Relaxed structures: Pm-3m CsCl(110) on Pnma CsPbBr3(010)

6 cells of CsCl(110) on 2 of CsPbBr3(010), with [001] along [001]; the film is strained by −2.9% and −3.0% in the plane and +2.1% along its normal. The learned potential PET-MAD placed the film on the substrate, for up to three pairs of terminations. DFT then relaxed up to 6 Å on each side of the interface, with the rest of the substrate held and the rest of the film rigid, and the same atoms of each slab alone.

The interface (48 Br, 42 Cl, 58 Cs and 16 Pb atoms), relaxed in r2SCAN+rVV10:
164
Lattice="7.9385 0 0 0 16.858 0 0 0 56" pbc="T T F"
Br 0.334 0.029 7.094
Br 3.622 4.257 7.099
Br 0.334 8.458 7.094
Br 3.622 12.686 7.099
Cs 7.91 3.66 7.381
Cs 4.011 7.874 7.382
Cs 7.91 12.089 7.381
Cs 4.011 16.303 7.382
Br 5.485 1.664 9.701
Br 6.424 5.88 9.703
Br 5.485 10.093 9.701
Br 6.424 14.309 9.703
Pb 3.96 4.213 10.022
Pb 0.011 8.424 10.018
Pb 3.96 12.642 10.022
Pb 0.011 16.853 10.018
Br 1.503 2.573 10.491
Br 2.468 6.785 10.491
Br 1.503 11.002 10.491
Br 2.468 15.214 10.491
Cs 3.791 0.582 13.053
Br 4.482 4.184 13.053
Cs 0.179 4.796 13.053
Br 7.426 8.398 13.053
Cs 3.791 9.011 13.053
Br 4.482 12.613 13.053
Cs 0.179 13.225 13.053
Br 7.426 16.827 13.053
Br 1.507 2.561 15.584
Br 2.463 6.776 15.584
Br 1.507 10.99 15.584
Br 2.463 15.204 15.584
Pb 0 0 15.992
Pb 3.969 4.215 15.992
Pb 0 8.429 15.992
Pb 3.969 12.643 15.992
Br 5.476 1.653 16.4
Br 6.432 5.868 16.4
Br 5.476 10.083 16.4
Br 6.432 14.297 16.4
Br 0.513 0.031 18.931
Cs 7.76 3.633 18.931
Br 3.457 4.245 18.931
Cs 4.148 7.847 18.931
Br 0.513 8.46 18.931
Cs 7.76 12.062 18.931
Br 3.457 12.674 18.931
Cs 4.148 16.276 18.931
Br 5.476 1.653 21.462
Br 6.432 5.868 21.462
Br 5.476 10.083 21.462
Br 6.432 14.297 21.462
Pb 0 0 21.871
Pb 3.969 4.215 21.871
Pb 0 8.429 21.871
Pb 3.969 12.643 21.871
Br 1.507 2.561 22.279
Br 2.463 6.776 22.279
Br 1.507 10.99 22.279
Br 2.463 15.204 22.279
Cs 3.687 9.073 24.645
Br 7.27 8.215 24.804
Cs 0.215 13.358 24.805
Br 7.561 0.124 24.861
Br 4.302 4.214 24.886
Cs 0.096 4.486 24.908
Br 4.445 12.628 24.862
Cs 3.757 0.498 25.009
Br 2.339 6.88 27.119
Br 1.485 10.931 27.128
Pb 7.789 8.487 27.511
Br 2.349 15.026 27.541
Br 1.614 2.53 27.595
Pb 3.994 4.589 27.832
Br 5.148 9.7 27.827
Pb 3.999 12.465 27.829
Pb 7.854 0.109 27.919
Br 5.5 1.875 27.896
Br 6.585 5.809 27.926
Br 6.408 14.245 27.877
Cl 3.972 5.685 30.707
Cl 7.931 0.21 30.826
Cs 2.14 8.66 30.756
Cl 3.949 11.625 30.764
Cs 6.022 8.561 31.141
Cs 1.907 14.283 31.064
Cs 2.023 2.955 31.159
Cs 6.066 3.062 31.164
Cl 0.007 11.357 31.24
Cs 5.95 14.281 31.311
Cl 3.984 0.197 31.375
Cl 0.129 5.893 31.35
Cl 3.987 8.633 33.908
Cs 1.997 11.421 34.024
Cs 2.025 0.195 34.124
Cs 5.965 0.216 34.126
Cl 0.044 2.983 34.096
Cl 4.014 3.05 34.097
Cs 2.034 5.847 34.087
Cs 6.01 5.824 34.104
Cl 0.025 8.634 34.136
Cs 5.985 11.428 34.085
Cl 3.967 14.213 34.13
Cl 0.031 14.275 34.101
Cl 0.029 0.203 37.036
Cl 3.998 0.203 37.036
Cs 2.014 3.012 37.036
Cs 5.983 3.012 37.036
Cl 0.029 5.822 37.036
Cl 3.998 5.822 37.036
Cs 2.014 8.632 37.036
Cs 5.983 8.632 37.036
Cl 0.029 11.441 37.036
Cl 3.998 11.441 37.036
Cs 2.014 14.251 37.036
Cs 5.983 14.251 37.036
Cs 2.014 0.203 39.99
Cs 5.983 0.203 39.99
Cl 0.029 3.012 39.99
Cl 3.998 3.012 39.99
Cs 2.014 5.822 39.99
Cs 5.983 5.822 39.99
Cl 0.029 8.632 39.99
Cl 3.998 8.632 39.99
Cs 2.014 11.441 39.99
Cs 5.983 11.441 39.99
Cl 0.029 14.251 39.99
Cl 3.998 14.251 39.99
Cl 0.029 0.203 42.944
Cl 3.998 0.203 42.944
Cs 2.014 3.012 42.944
Cs 5.983 3.012 42.944
Cl 0.029 5.822 42.944
Cl 3.998 5.822 42.944
Cs 2.014 8.632 42.944
Cs 5.983 8.632 42.944
Cl 0.029 11.441 42.944
Cl 3.998 11.441 42.944
Cs 2.014 14.251 42.944
Cs 5.983 14.251 42.944
Cs 2.02 0.208 45.91
Cs 5.989 0.208 45.91
Cl 0.028 3.015 45.932
Cl 3.997 3.015 45.932
Cs 2.02 5.827 45.91
Cs 5.989 5.827 45.91
Cl 0.028 8.635 45.932
Cl 3.997 8.635 45.932
Cs 2.02 11.447 45.91
Cs 5.989 11.447 45.91
Cl 0.028 14.254 45.932
Cl 3.997 14.254 45.932
Cl 0.028 0.2 48.833
Cl 3.998 0.2 48.833
Cl 0.028 5.82 48.833
Cl 3.998 5.82 48.833
Cl 0.028 11.439 48.833
Cl 3.998 11.439 48.833
Cs 2.016 3.012 48.857
Cs 5.985 3.012 48.857
Cs 2.016 8.631 48.857
Cs 5.985 8.631 48.857
Cs 2.016 14.25 48.857
Cs 5.985 14.25 48.857

The strained slab of Pm-3m CsCl(110) alone (42 Cl and 42 Cs atoms), relaxed in r2SCAN+rVV10:
84
Lattice="7.9385 0 0 0 16.858 0 0 0 32" pbc="T T F"
Cs 2.009 3.009 7.13
Cs 5.98 3.006 7.143
Cs 2.007 8.629 7.125
Cs 2.024 14.249 7.132
Cs 5.982 14.249 7.125
Cl 0.027 0.193 7.153
Cl 3.994 0.204 7.155
Cl 0.021 5.818 7.157
Cl 3.993 5.811 7.156
Cs 5.976 8.628 7.156
Cl 0.024 11.441 7.154
Cl 3.988 11.438 7.158
Cs 2.004 0.2 10.084
Cs 5.975 0.194 10.074
Cl 0.023 3.01 10.064
Cl 3.989 3.006 10.064
Cs 2.01 5.82 10.077
Cs 5.973 5.816 10.075
Cl 0.02 8.627 10.062
Cl 3.988 8.627 10.051
Cs 2.004 11.434 10.084
Cs 5.968 11.443 10.078
Cl 0.019 14.245 10.064
Cl 3.987 14.25 10.063
Cl 0.024 0.201 13.054
Cl 3.993 0.201 13.054
Cs 2.009 3.01 13.054
Cs 5.978 3.01 13.054
Cl 0.024 5.82 13.054
Cl 3.993 5.82 13.054
Cs 2.009 8.63 13.054
Cs 5.978 8.63 13.054
Cl 0.024 11.439 13.054
Cl 3.993 11.439 13.054
Cs 2.009 14.249 13.054
Cs 5.978 14.249 13.054
Cs 2.009 0.201 16.008
Cs 5.978 0.201 16.008
Cl 0.024 3.01 16.008
Cl 3.993 3.01 16.008
Cs 2.009 5.82 16.008
Cs 5.978 5.82 16.008
Cl 0.024 8.63 16.008
Cl 3.993 8.63 16.008
Cs 2.009 11.439 16.008
Cs 5.978 11.439 16.008
Cl 0.024 14.249 16.008
Cl 3.993 14.249 16.008
Cl 0.024 0.201 18.961
Cl 3.993 0.201 18.961
Cs 2.009 3.01 18.961
Cs 5.978 3.01 18.961
Cl 0.024 5.82 18.961
Cl 3.993 5.82 18.961
Cs 2.009 8.63 18.961
Cs 5.978 8.63 18.961
Cl 0.024 11.439 18.961
Cl 3.993 11.439 18.961
Cs 2.009 14.249 18.961
Cs 5.978 14.249 18.961
Cs 2.015 0.206 21.928
Cs 5.984 0.206 21.928
Cl 0.023 3.014 21.949
Cl 3.992 3.014 21.949
Cs 2.015 5.825 21.928
Cs 5.984 5.825 21.928
Cl 0.023 8.633 21.949
Cl 3.992 8.633 21.949
Cs 2.015 11.445 21.928
Cs 5.984 11.445 21.928
Cl 0.023 14.252 21.949
Cl 3.992 14.252 21.949
Cl 0.023 0.198 24.851
Cl 3.993 0.198 24.851
Cs 2.011 3.01 24.875
Cs 5.98 3.01 24.875
Cl 0.023 5.818 24.851
Cl 3.993 5.818 24.851
Cs 2.011 8.629 24.875
Cs 5.98 8.629 24.875
Cl 0.023 11.437 24.851
Cl 3.993 11.437 24.851
Cs 2.011 14.248 24.875
Cs 5.98 14.248 24.875

The interface (48 Br, 42 Cl, 58 Cs and 16 Pb atoms), relaxed in r2SCAN+rVV10:
164
Lattice="7.9385 0 0 0 16.858 0 0 0 56" pbc="T T F"
Br 1.505 2.503 7.114
Br 2.477 6.724 7.114
Br 1.505 10.932 7.114
Br 2.477 15.153 7.114
Pb 3.928 4.142 7.337
Pb 0.044 8.354 7.337
Pb 3.928 12.571 7.337
Pb 0.044 16.783 7.337
Br 5.606 1.722 7.896
Br 6.309 5.936 7.902
Br 5.606 10.151 7.896
Br 6.309 14.365 7.902
Br 0.515 0.004 10.163
Cs 7.768 3.653 10.213
Br 3.457 4.221 10.167
Cs 4.153 7.87 10.212
Br 0.515 8.433 10.163
Cs 7.768 12.082 10.213
Br 3.457 12.65 10.167
Cs 4.153 16.299 10.212
Br 5.476 1.653 12.759
Br 6.432 5.868 12.759
Br 5.476 10.083 12.759
Br 6.432 14.297 12.759
Pb 0 0 13.167
Pb 3.969 4.215 13.167
Pb 0 8.429 13.167
Pb 3.969 12.643 13.167
Br 1.507 2.561 13.576
Br 2.463 6.776 13.576
Br 1.507 10.99 13.576
Br 2.463 15.204 13.576
Cs 3.791 0.582 16.107
Br 4.482 4.184 16.107
Cs 0.179 4.796 16.107
Br 7.426 8.398 16.107
Cs 3.791 9.011 16.107
Br 4.482 12.613 16.107
Cs 0.179 13.225 16.107
Br 7.426 16.827 16.107
Br 1.507 2.561 18.638
Br 2.463 6.776 18.638
Br 1.507 10.99 18.638
Br 2.463 15.204 18.638
Pb 0 0 19.046
Pb 3.969 4.215 19.046
Pb 0 8.429 19.046
Pb 3.969 12.643 19.046
Br 5.476 1.653 19.454
Br 6.432 5.868 19.454
Br 5.476 10.083 19.454
Br 6.432 14.297 19.454
Br 0.513 0.031 21.985
Cs 7.76 3.633 21.985
Br 3.457 4.245 21.985
Cs 4.148 7.847 21.985
Br 0.513 8.46 21.985
Cs 7.76 12.062 21.985
Br 3.457 12.674 21.985
Cs 4.148 16.276 21.985
Br 5.487 10.087 24.409
Br 6.505 14.254 24.524
Br 5.524 1.616 24.556
Br 6.257 5.957 24.606
Pb 7.909 8.533 24.92
Pb 3.914 4.146 24.964
Br 1.614 10.929 25.016
Pb 4.047 12.631 25.045
Br 2.27 6.615 25.115
Pb 0.036 16.777 25.081
Br 2.55 15.203 25.542
Br 1.415 2.596 25.608
Cs 4.083 8.402 27.488
Cs 0.066 12.804 27.6
Cs 3.947 0.838 27.712
Cs 0.033 5.221 27.679
Br 4.266 4.479 27.946
Br 7.762 8.892 27.892
Br 4.372 12.024 27.867
Br 7.457 16.422 27.958
Cl 3.768 7.229 30.972
Cs 5.75 10.024 31.02
Cl 7.726 12.773 31.044
Cl 3.758 1.46 31.083
Cl 7.746 6.981 31.133
Cs 1.737 9.966 31.071
Cs 5.738 15.522 31.123
Cs 1.695 15.603 31.142
Cs 1.891 4.304 31.206
Cs 5.718 4.306 31.248
Cl 7.735 1.614 31.265
Cl 3.689 12.798 31.372
Cl 7.691 9.947 34.019
Cs 1.75 1.518 34.113
Cs 5.719 1.514 34.095
Cl 3.735 4.346 34.095
Cl 7.72 4.346 34.141
Cs 1.749 7.16 34.054
Cs 5.722 7.161 34.053
Cl 3.724 9.938 34.075
Cs 1.729 12.754 34.109
Cs 5.716 12.751 34.102
Cl 3.722 15.587 34.111
Cl 7.694 15.568 34.075
Cl 3.73 1.526 37.064
Cl 7.699 1.526 37.064
Cs 1.745 4.336 37.064
Cs 5.714 4.336 37.064
Cl 3.73 7.146 37.064
Cl 7.699 7.146 37.064
Cs 1.745 9.955 37.064
Cs 5.714 9.955 37.064
Cl 3.73 12.765 37.064
Cl 7.699 12.765 37.064
Cs 1.745 15.575 37.064
Cs 5.714 15.575 37.064
Cs 1.745 1.526 40.018
Cs 5.714 1.526 40.018
Cl 3.73 4.336 40.018
Cl 7.699 4.336 40.018
Cs 1.745 7.146 40.018
Cs 5.714 7.146 40.018
Cl 3.73 9.955 40.018
Cl 7.699 9.955 40.018
Cs 1.745 12.765 40.018
Cs 5.714 12.765 40.018
Cl 3.73 15.575 40.018
Cl 7.699 15.575 40.018
Cl 3.73 1.526 42.972
Cl 7.699 1.526 42.972
Cs 1.745 4.336 42.972
Cs 5.714 4.336 42.972
Cl 3.73 7.146 42.972
Cl 7.699 7.146 42.972
Cs 1.745 9.955 42.972
Cs 5.714 9.955 42.972
Cl 3.73 12.765 42.972
Cl 7.699 12.765 42.972
Cs 1.745 15.575 42.972
Cs 5.714 15.575 42.972
Cs 1.752 1.532 45.938
Cs 5.721 1.532 45.938
Cs 1.752 7.151 45.938
Cs 5.721 7.151 45.938
Cs 1.752 12.771 45.938
Cs 5.721 12.771 45.938
Cl 3.728 4.339 45.96
Cl 7.698 4.339 45.96
Cl 3.728 9.959 45.96
Cl 7.698 9.959 45.96
Cl 3.728 15.578 45.96
Cl 7.698 15.578 45.96
Cl 3.729 1.524 48.862
Cl 7.698 1.524 48.862
Cs 1.748 4.335 48.886
Cs 5.717 4.335 48.886
Cl 3.729 7.143 48.862
Cl 7.698 7.143 48.862
Cs 1.748 9.955 48.886
Cs 5.717 9.955 48.886
Cl 3.729 12.763 48.862
Cl 7.698 12.763 48.862
Cs 1.748 15.574 48.886
Cs 5.717 15.574 48.886
